Relaxed structures from a DFT study of the etch step CH3F(g) → CH3 (on 1 N) + F (on 1 Si) (CH3F breaking its C-F bond) on bare β-Si3N4(0001)

They can include metastable forms, forms that only their symmetry keeps from distorting, and reference structures, such as a clean host or a free molecule. Many lattices were held, and may come from another functional. Learned potentials proposed many of the starting structures, and made any amorphous part.

A slab (1 C, 1 F, 21 H, 60 N and 45 Si atoms), relaxed in r2SCAN+rVV10 with the first 60 atoms held:
128
Lattice="13.1581 0 0 -6.5791 11.3953 0 0 0 22.5" pbc="T T F"
H 10.907 0.976 6
H 6.859 1.361 6
H 1.971 1.461 6
H 4.328 4.775 6
H 0.28 5.159 6
H 8.55 5.26 6
H -2.251 8.573 6
H 6.859 8.958 6
H 1.971 9.058 6
H 4.546 1.866 6.36
H -0.657 2.727 6.36
H 9.269 3.005 6.359
H -2.033 5.664 6.36
H 5.922 6.525 6.36
H 2.689 6.803 6.359
H 4.546 9.463 6.36
H -0.657 10.323 6.36
H -3.89 10.602 6.359
N 8.772 0 7.197
Si 10.487 0.212 7.197
Si 7.731 1.379 7.197
Si 1.52 2.207 7.197
N -0.203 2.392 7.197
N 4.609 2.426 7.197
N 8.752 2.779 7.197
N 2.193 3.798 7.197
Si 3.908 4.011 7.197
Si 1.152 5.177 7.197
Si 8.099 6.006 7.197
N -1.97 6.225 7.197
N 6.376 6.191 7.197
N 2.173 6.577 7.197
N -4.386 7.597 7.197
Si -2.672 7.809 7.197
Si 7.731 8.975 7.197
Si 1.52 9.804 7.197
N -0.203 9.989 7.197
N 4.609 10.023 7.197
N -4.406 10.375 7.197
N 4.386 0 8.649
N 10.985 1.02 8.649
N 1.97 1.372 8.649
N 6.783 1.406 8.649
Si 5.059 1.591 8.649
Si -1.152 2.42 8.649
Si 9.251 3.586 8.649
N -2.193 3.799 8.649
N 4.406 4.818 8.649
N 0.203 5.205 8.649
N 8.549 5.171 8.649
Si -1.52 5.389 8.649
Si 5.427 6.218 8.649
Si 2.672 7.384 8.649
N 4.386 7.597 8.649
N -2.173 8.617 8.649
N 1.97 8.969 8.649
N 6.782 9.003 8.649
Si 5.059 9.188 8.649
Si -1.152 10.017 8.649
Si -3.908 11.183 8.649
N 8.77 0 10.112
Si 10.501 0.188 10.069
Si 7.746 1.406 10.071
Si 1.488 2.198 10.097
N -0.234 2.355 10.113
N 4.658 2.416 10.115
N 8.735 2.822 10.112
N 2.197 3.792 10.113
Si 3.922 3.981 10.07
Si 1.172 5.196 10.069
Si 8.065 6.005 10.071
N -1.924 6.214 10.114
N 6.344 6.158 10.115
N 2.158 6.621 10.113
N -4.384 7.595 10.117
Si -2.653 7.778 10.071
Si 7.75 9.001 10.065
Si 1.488 9.806 10.07
N -0.235 9.949 10.116
N 4.657 10.016 10.116
N -4.418 10.416 10.112
N 10.888 1.04 11.536
N 6.818 1.323 11.546
N 4.319 4.83 11.541
N 0.238 5.121 11.536
N 8.597 5.233 11.542
N -2.256 8.618 11.548
N 6.817 8.91 11.535
N 2.028 9.045 11.545
N 2.012 1.431 11.572
Si 5.082 1.579 11.638
Si -1.163 2.411 11.641
Si 9.255 3.61 11.632
N -2.194 3.798 11.584
Si -1.489 5.369 11.632
Si 5.398 6.204 11.636
Si 2.666 7.412 11.636
N 4.384 7.602 11.597
Si 5.087 9.177 11.637
Si -1.176 9.998 11.638
Si -3.908 11.211 11.631
N -2.191 11.392 11.593
Si 7.963 1.469 12.786
Si 3.853 3.769 12.781
Si 1.388 5.257 12.773
Si 7.904 6.138 12.791
Si -2.7 7.55 12.787
Si -5.187 9.025 12.764
Si 1.327 9.959 12.787
Si 3.875 11.373 12.777
Si 1.352 2.278 12.913
N -0.255 2.325 13.035
N 4.648 2.403 13.037
N 8.764 2.83 13.043
N -1.922 6.177 13.046
N 6.325 6.179 13.043
N 2.167 6.632 13.036
N -0.251 9.972 13.045
N 4.68 10.013 13.046
N -4.38 10.379 13.027
N 2.185 3.803 13.239
N 8.777 -0.001 13.256
N 8.779 7.569 13.259
F 1.943 1.423 14.388
H 0.292 0.192 14.581
C 1.014 0.641 15.254
H -4.897 11.324 15.725
H 0.587 1.384 15.92

A slab (1 C, 1 F, 21 H, 60 N and 45 Si atoms), relaxed in r2SCAN+rVV10 with the first 60 atoms held:
128
Lattice="13.1581 0 0 -6.5791 11.3953 0 0 0 22.5" pbc="T T F"
H 10.907 0.976 6
H 6.859 1.361 6
H 1.971 1.461 6
H 4.328 4.775 6
H 0.28 5.159 6
H 8.55 5.26 6
H -2.251 8.573 6
H 6.859 8.958 6
H 1.971 9.058 6
H 4.546 1.866 6.36
H -0.657 2.727 6.36
H 9.269 3.005 6.359
H -2.033 5.664 6.36
H 5.922 6.525 6.36
H 2.689 6.803 6.359
H 4.546 9.463 6.36
H -0.657 10.323 6.36
H -3.89 10.602 6.359
N 8.772 0 7.197
Si 10.487 0.212 7.197
Si 7.731 1.379 7.197
Si 1.52 2.207 7.197
N -0.203 2.392 7.197
N 4.609 2.426 7.197
N 8.752 2.779 7.197
N 2.193 3.798 7.197
Si 3.908 4.011 7.197
Si 1.152 5.177 7.197
Si 8.099 6.006 7.197
N -1.97 6.225 7.197
N 6.376 6.191 7.197
N 2.173 6.577 7.197
N -4.386 7.597 7.197
Si -2.672 7.809 7.197
Si 7.731 8.975 7.197
Si 1.52 9.804 7.197
N -0.203 9.989 7.197
N 4.609 10.023 7.197
N -4.406 10.375 7.197
N 4.386 0 8.649
N 10.985 1.02 8.649
N 1.97 1.372 8.649
N 6.783 1.406 8.649
Si 5.059 1.591 8.649
Si -1.152 2.42 8.649
Si 9.251 3.586 8.649
N -2.193 3.799 8.649
N 4.406 4.818 8.649
N 0.203 5.205 8.649
N 8.549 5.171 8.649
Si -1.52 5.389 8.649
Si 5.427 6.218 8.649
Si 2.672 7.384 8.649
N 4.386 7.597 8.649
N -2.173 8.617 8.649
N 1.97 8.969 8.649
N 6.782 9.003 8.649
Si 5.059 9.188 8.649
Si -1.152 10.017 8.649
Si -3.908 11.183 8.649
N 8.772 0.003 10.117
Si 10.501 0.179 10.077
Si 7.745 1.405 10.073
Si 1.511 2.196 10.11
N -0.219 2.37 10.107
N 4.653 2.415 10.112
N 8.741 2.821 10.114
N 2.199 3.791 10.113
Si 3.925 3.983 10.072
Si 1.172 5.193 10.067
Si 8.063 6.008 10.071
N -1.928 6.215 10.112
N 6.342 6.153 10.114
N 2.151 6.619 10.11
N -4.385 7.597 10.119
Si -2.655 7.785 10.073
Si 7.746 9.003 10.073
Si 1.488 9.805 10.072
N -0.234 9.954 10.112
N 4.655 10.013 10.112
N -4.419 10.416 10.108
N 10.914 1.037 11.539
N 6.819 1.339 11.549
Si -1.196 2.425 11.538
N 4.309 4.83 11.542
N 0.229 5.098 11.534
N 8.591 5.235 11.542
N 6.808 8.911 11.539
N 2.028 9.043 11.541
N 4.386 0.001 11.581
N 1.96 1.411 11.592
Si 5.08 1.581 11.638
Si 9.236 3.616 11.633
N 10.958 3.806 11.6
Si -1.492 5.389 11.629
Si 5.393 6.2 11.635
Si 2.663 7.412 11.633
N 4.378 7.593 11.585
N -2.243 8.614 11.55
Si 5.075 9.171 11.635
Si -1.172 10.005 11.638
Si -3.909 11.199 11.635
Si 7.964 1.467 12.793
Si 3.836 3.772 12.784
Si 1.392 5.249 12.76
Si 7.894 6.139 12.795
Si -2.714 7.559 12.793
Si -5.206 9.027 12.784
Si 1.349 9.972 12.785
Si 10.498 0.017 12.85
N -0.258 2.307 12.997
N 4.631 2.404 13.028
N 8.769 2.831 13.046
N -1.931 6.183 13.045
N 6.315 6.169 13.042
N 2.159 6.627 13.027
N -0.232 9.996 13.033
N 4.651 9.996 13.03
N -4.344 10.347 13.014
Si 1.453 2.17 13.051
N 2.161 3.792 13.222
N 8.791 0.013 13.258
N 8.768 7.564 13.26
H 11.478 1.141 14.118
C -1.097 2.146 14.154
H 11.276 2.903 14.235
F 1.824 1.423 14.386
H -0.531 2.044 15.081

A slab (1 C, 1 F, 21 H, 60 N and 45 Si atoms), relaxed in r2SCAN+rVV10 with the first 60 atoms held:
128
Lattice="13.1581 0 0 -6.5791 11.3953 0 0 0 22.5" pbc="T T F"
H 10.907 0.976 6
H 6.859 1.361 6
H 1.971 1.461 6
H 4.328 4.775 6
H 0.28 5.159 6
H 8.55 5.26 6
H -2.251 8.573 6
H 6.859 8.958 6
H 1.971 9.058 6
H 4.546 1.866 6.36
H -0.657 2.727 6.36
H 9.269 3.005 6.359
H -2.033 5.664 6.36
H 5.922 6.525 6.36
H 2.689 6.803 6.359
H 4.546 9.463 6.36
H -0.657 10.323 6.36
H -3.89 10.602 6.359
N 8.772 0 7.197
Si 10.487 0.212 7.197
Si 7.731 1.379 7.197
Si 1.52 2.207 7.197
N -0.203 2.392 7.197
N 4.609 2.426 7.197
N 8.752 2.779 7.197
N 2.193 3.798 7.197
Si 3.908 4.011 7.197
Si 1.152 5.177 7.197
Si 8.099 6.006 7.197
N -1.97 6.225 7.197
N 6.376 6.191 7.197
N 2.173 6.577 7.197
N -4.386 7.597 7.197
Si -2.672 7.809 7.197
Si 7.731 8.975 7.197
Si 1.52 9.804 7.197
N -0.203 9.989 7.197
N 4.609 10.023 7.197
N -4.406 10.375 7.197
N 4.386 0 8.649
N 10.985 1.02 8.649
N 1.97 1.372 8.649
N 6.783 1.406 8.649
Si 5.059 1.591 8.649
Si -1.152 2.42 8.649
Si 9.251 3.586 8.649
N -2.193 3.799 8.649
N 4.406 4.818 8.649
N 0.203 5.205 8.649
N 8.549 5.171 8.649
Si -1.52 5.389 8.649
Si 5.427 6.218 8.649
Si 2.672 7.384 8.649
N 4.386 7.597 8.649
N -2.173 8.617 8.649
N 1.97 8.969 8.649
N 6.782 9.003 8.649
Si 5.059 9.188 8.649
Si -1.152 10.017 8.649
Si -3.908 11.183 8.649
Si 10.503 0.188 10.072
Si 7.75 1.404 10.068
Si 1.486 2.194 10.105
N -0.234 2.355 10.112
N 4.657 2.417 10.113
N 8.734 2.822 10.111
N 2.195 3.79 10.12
Si 3.918 3.982 10.066
Si 1.169 5.195 10.071
Si 8.066 6.007 10.071
N -1.924 6.216 10.113
N 6.344 6.159 10.114
N 2.157 6.618 10.111
N -4.384 7.597 10.12
Si -2.653 7.78 10.071
Si 7.748 9 10.068
Si 1.488 9.803 10.072
N -0.235 9.952 10.116
N 4.655 10.014 10.114
N -4.416 10.414 10.111
N 2.193 11.393 10.113
N 10.893 1.04 11.538
N 6.823 1.324 11.544
N 4.318 4.831 11.533
N 0.235 5.121 11.536
N 8.593 5.235 11.541
N -2.253 8.62 11.548
N 6.813 8.917 11.539
N 2.018 9.037 11.548
N 4.391 0.001 11.602
N 2.006 1.422 11.585
Si 5.092 1.581 11.627
Si -1.164 2.419 11.639
Si 9.253 3.614 11.63
N 10.959 3.802 11.575
Si -1.492 5.37 11.632
Si 5.397 6.205 11.633
Si 2.663 7.404 11.638
N 4.38 7.597 11.591
Si 5.078 9.174 11.635
Si -1.172 9.999 11.639
Si -3.906 11.206 11.625
Si 7.971 1.471 12.782
Si 3.845 3.777 12.77
Si 1.382 5.237 12.778
Si 7.898 6.137 12.792
Si -2.71 7.551 12.784
Si -5.199 9.028 12.776
Si 1.334 9.964 12.79
Si 3.886 11.378 12.787
Si 1.34 2.25 12.942
N -0.262 2.361 13.029
N 4.668 2.422 13.026
N 8.759 2.838 13.042
N -1.932 6.179 13.043
N 6.319 6.173 13.043
N 2.174 6.607 13.033
N -0.248 9.985 13.05
N 4.654 9.996 13.041
N -4.355 10.363 13.02
N 8.782 0.005 13.256
N 2.188 3.784 13.252
N 8.77 7.569 13.26
F 1.784 1.371 14.433
H 3.853 1.38 14.612
H -3.599 11.239 15.06
C 3.033 0.921 15.166
H 2.858 1.31 16.163

A slab (1 C, 1 F, 21 H, 60 N and 45 Si atoms), relaxed in r2SCAN+rVV10 with the first 60 atoms held:
128
Lattice="13.1581 0 0 -6.5791 11.3953 0 0 0 22.5" pbc="T T F"
H 10.907 0.976 6
H 6.859 1.361 6
H 1.971 1.461 6
H 4.328 4.775 6
H 0.28 5.159 6
H 8.55 5.26 6
H -2.251 8.573 6
H 6.859 8.958 6
H 1.971 9.058 6
H 4.546 1.866 6.36
H -0.657 2.727 6.36
H 9.269 3.005 6.359
H -2.033 5.664 6.36
H 5.922 6.525 6.36
H 2.689 6.803 6.359
H 4.546 9.463 6.36
H -0.657 10.323 6.36
H -3.89 10.602 6.359
N 8.772 0 7.197
Si 10.487 0.212 7.197
Si 7.731 1.379 7.197
Si 1.52 2.207 7.197
N -0.203 2.392 7.197
N 4.609 2.426 7.197
N 8.752 2.779 7.197
N 2.193 3.798 7.197
Si 3.908 4.011 7.197
Si 1.152 5.177 7.197
Si 8.099 6.006 7.197
N -1.97 6.225 7.197
N 6.376 6.191 7.197
N 2.173 6.577 7.197
N -4.386 7.597 7.197
Si -2.672 7.809 7.197
Si 7.731 8.975 7.197
Si 1.52 9.804 7.197
N -0.203 9.989 7.197
N 4.609 10.023 7.197
N -4.406 10.375 7.197
N 4.386 0 8.649
N 10.985 1.02 8.649
N 1.97 1.372 8.649
N 6.783 1.406 8.649
Si 5.059 1.591 8.649
Si -1.152 2.42 8.649
Si 9.251 3.586 8.649
N -2.193 3.799 8.649
N 4.406 4.818 8.649
N 0.203 5.205 8.649
N 8.549 5.171 8.649
Si -1.52 5.389 8.649
Si 5.427 6.218 8.649
Si 2.672 7.384 8.649
N 4.386 7.597 8.649
N -2.173 8.617 8.649
N 1.97 8.969 8.649
N 6.782 9.003 8.649
Si 5.059 9.188 8.649
Si -1.152 10.017 8.649
Si -3.908 11.183 8.649
N 8.77 0 10.111
Si 10.501 0.188 10.069
Si 7.746 1.406 10.071
Si 1.488 2.198 10.097
N -0.234 2.355 10.113
N 4.658 2.416 10.115
N 8.735 2.822 10.112
N 2.197 3.792 10.112
Si 3.922 3.981 10.07
Si 1.172 5.196 10.069
Si 8.065 6.005 10.071
N -1.925 6.214 10.114
N 6.344 6.157 10.115
N 2.158 6.621 10.113
N -4.384 7.595 10.117
Si -2.653 7.778 10.071
Si 7.75 9.001 10.065
Si 1.488 9.805 10.07
N -0.235 9.949 10.115
N 4.657 10.016 10.116
N -4.418 10.415 10.112
N 10.887 1.04 11.536
N 6.818 1.323 11.547
N 4.319 4.83 11.541
N 0.238 5.121 11.536
N 8.597 5.233 11.542
N -2.256 8.617 11.548
N 6.817 8.91 11.535
N 2.028 9.045 11.545
N 2.012 1.431 11.571
Si 5.082 1.579 11.638
Si -1.162 2.41 11.641
Si 9.256 3.61 11.632
N -2.193 3.797 11.584
Si -1.489 5.369 11.633
Si 5.398 6.204 11.636
Si 2.666 7.412 11.636
N 4.384 7.602 11.597
Si 5.087 9.178 11.637
Si -1.176 9.998 11.638
Si -3.907 11.211 11.631
N -2.191 11.391 11.593
Si 7.963 1.469 12.787
Si 3.852 3.769 12.781
Si 1.388 5.257 12.773
Si 7.904 6.137 12.791
Si -2.7 7.549 12.787
Si -5.186 9.024 12.763
Si 1.328 9.959 12.788
Si 3.875 11.374 12.777
Si 1.351 2.276 12.913
N -0.255 2.32 13.036
N 4.647 2.402 13.037
N 8.764 2.83 13.043
N -1.922 6.177 13.046
N 6.325 6.179 13.043
N 2.167 6.632 13.036
N -0.251 9.972 13.045
N 4.679 10.013 13.046
N -4.379 10.379 13.027
N 2.184 3.803 13.238
N 8.777 -0.001 13.256
N 8.779 7.569 13.259
F 1.95 1.423 14.386
H 0.267 0.236 14.585
C 1.035 0.621 15.248
H -4.883 11.257 15.647
H 0.667 1.34 15.973

A slab (1 C, 1 F, 21 H, 60 N and 45 Si atoms), relaxed in r2SCAN+rVV10 with the first 60 atoms held:
128
Lattice="13.1581 0 0 -6.5791 11.3953 0 0 0 22.5" pbc="T T F"
H 10.907 0.976 6
H 6.859 1.361 6
H 1.971 1.461 6
H 4.328 4.775 6
H 0.28 5.159 6
H 8.55 5.26 6
H -2.251 8.573 6
H 6.859 8.958 6
H 1.971 9.058 6
H 4.546 1.866 6.36
H -0.657 2.727 6.36
H 9.269 3.005 6.359
H -2.033 5.664 6.36
H 5.922 6.525 6.36
H 2.689 6.803 6.359
H 4.546 9.463 6.36
H -0.657 10.323 6.36
H -3.89 10.602 6.359
N 8.772 0 7.197
Si 10.487 0.212 7.197
Si 7.731 1.379 7.197
Si 1.52 2.207 7.197
N -0.203 2.392 7.197
N 4.609 2.426 7.197
N 8.752 2.779 7.197
N 2.193 3.798 7.197
Si 3.908 4.011 7.197
Si 1.152 5.177 7.197
Si 8.099 6.006 7.197
N -1.97 6.225 7.197
N 6.376 6.191 7.197
N 2.173 6.577 7.197
N -4.386 7.597 7.197
Si -2.672 7.809 7.197
Si 7.731 8.975 7.197
Si 1.52 9.804 7.197
N -0.203 9.989 7.197
N 4.609 10.023 7.197
N -4.406 10.375 7.197
N 4.386 0 8.649
N 10.985 1.02 8.649
N 1.97 1.372 8.649
N 6.783 1.406 8.649
Si 5.059 1.591 8.649
Si -1.152 2.42 8.649
Si 9.251 3.586 8.649
N -2.193 3.799 8.649
N 4.406 4.818 8.649
N 0.203 5.205 8.649
N 8.549 5.171 8.649
Si -1.52 5.389 8.649
Si 5.427 6.218 8.649
Si 2.672 7.384 8.649
N 4.386 7.597 8.649
N -2.173 8.617 8.649
N 1.97 8.969 8.649
N 6.782 9.003 8.649
Si 5.059 9.188 8.649
Si -1.152 10.017 8.649
Si -3.908 11.183 8.649
N 8.77 0 10.112
Si 10.501 0.188 10.069
Si 7.746 1.406 10.071
Si 1.488 2.198 10.096
N -0.234 2.355 10.114
N 4.658 2.416 10.114
N 8.736 2.822 10.113
N 2.197 3.793 10.113
Si 3.922 3.981 10.07
Si 1.171 5.196 10.069
Si 8.065 6.005 10.071
N -1.925 6.214 10.114
N 6.344 6.157 10.115
N 2.158 6.621 10.113
N -4.384 7.595 10.118
Si -2.654 7.778 10.071
Si 7.75 9.001 10.065
Si 1.488 9.806 10.07
N -0.235 9.949 10.115
N 4.657 10.016 10.116
N -4.418 10.415 10.112
N 10.887 1.039 11.536
N 6.818 1.323 11.546
N 4.318 4.83 11.541
N 0.238 5.121 11.537
N 8.598 5.233 11.542
N -2.256 8.617 11.548
N 6.817 8.911 11.535
N 2.027 9.046 11.545
N 2.014 1.432 11.57
Si 5.082 1.579 11.638
Si -1.162 2.409 11.643
Si 9.256 3.609 11.633
N -2.192 3.797 11.586
Si -1.489 5.369 11.633
Si 5.398 6.204 11.636
Si 2.666 7.412 11.636
N 4.384 7.602 11.596
Si 5.086 9.178 11.637
Si -1.176 9.998 11.638
Si -3.907 11.211 11.63
N -2.191 11.391 11.593
Si 7.962 1.469 12.787
Si 3.853 3.769 12.781
Si 1.388 5.258 12.772
Si 7.904 6.137 12.791
Si -2.701 7.549 12.787
Si -5.187 9.025 12.764
Si 1.327 9.958 12.788
Si 3.873 11.373 12.777
Si 1.353 2.276 12.912
N -0.253 2.316 13.037
N 4.648 2.403 13.037
N 8.764 2.83 13.043
N -1.923 6.177 13.046
N 6.325 6.179 13.043
N 2.166 6.633 13.037
N -0.252 9.971 13.046
N 4.677 10.012 13.046
N -4.378 10.379 13.026
N 2.184 3.804 13.236
N 8.775 -0.001 13.256
N 8.778 7.57 13.259
F 1.965 1.428 14.383
H 0.267 0.276 14.621
C 1.07 0.624 15.262
H -4.851 11.234 15.613
H 0.751 1.332 16.021
